Relaxed crystal structures

PNF2 (Cmc21), relaxed in optB86b-vdW:
{"group": "Cmc2_1", "cell": {"a": 8.54, "b": 5.239, "c": 4.925}, "sites": [["P", "4a", 0, 0.1418, 0], ["N", "4a", 0, 0.101, 0.3153], ["F", "8b", 0.1385, 0.324, 0.9292]]}

ZnGaPS (R3m), relaxed in optB86b-vdW:
{"group": "R3m", "cell": {"a": 3.847, "c": 18.901}, "sites": [["Zn", "3a", 0, 0, 0], ["Ga", "3a", 0, 0, 0.4972], ["P", "3a", 0, 0, 0.124], ["S", "3a", 0, 0, 0.6221]]}

ZnGaPS (R3m), relaxed in optB86b-vdW:
{"group": "R3m", "cell": {"a": 3.848, "c": 37.788}, "sites": [["Zn", "3a", 0, 0, 0], ["S", "3a", 0, 0, 0.0607], ["Ga", "3a", 0, 0, 0.2492], ["S", "3a", 0, 0, 0.3117], ["Ga", "3a", 0, 0, 0.4988], ["P", "3a", 0, 0, 0.5626], ["Zn", "3a", 0, 0, 0.7497], ["P", "3a", 0, 0, 0.8118]]}

ZnSnSbP (Cc), relaxed in optB86b-vdW:
{"group": "Cc", "cell": {"a": 8.502, "b": 8.493, "c": 7.31, "beta": 125.4}, "sites": [["Zn", "4a", 0, 0.1509, 0], ["Sn", "4a", 0.0383, 0.3873, 0.5014], ["Sb", "4a", 0.1323, 0.1078, 0.752], ["P", "4a", 0.1576, 0.3656, 0.2501]]}

Zn2PN3 (Cmc21), relaxed in optB86b-vdW:
{"group": "Cmc2_1", "cell": {"a": 9.346, "b": 5.464, "c": 4.965}, "sites": [["Zn", "8b", 0.1646, 0.159, 0], ["P", "4a", 0, 0.3401, 0.4858], ["N", "4a", 0, 0.38, 0.8325], ["N", "8b", 0.1451, 0.1956, 0.4024]]}

CdSiP2 (I-42d), relaxed in optB86b-vdW:
{"group": "I-42d", "cell": {"a": 5.689, "c": 10.527}, "sites": [["Cd", "4a", 0, 0, 0], ["Si", "4b", 0, 0, 0.5], ["P", "8d", 0.294, 0.25, 0.125]]}

BeGeP2 (I-42d), relaxed in optB86b-vdW:
{"group": "I-42d", "cell": {"a": 5.189, "c": 10.418}, "sites": [["Be", "4a", 0, 0, 0], ["Ge", "4b", 0, 0, 0.5], ["P", "8d", 0.2209, 0.25, 0.125]]}

BeSiP2 (I-42d), relaxed in optB86b-vdW:
{"group": "I-42d", "cell": {"a": 5.117, "c": 10.21}, "sites": [["Be", "4a", 0, 0, 0], ["Si", "4b", 0, 0, 0.5], ["P", "8d", 0.2338, 0.25, 0.125]]}
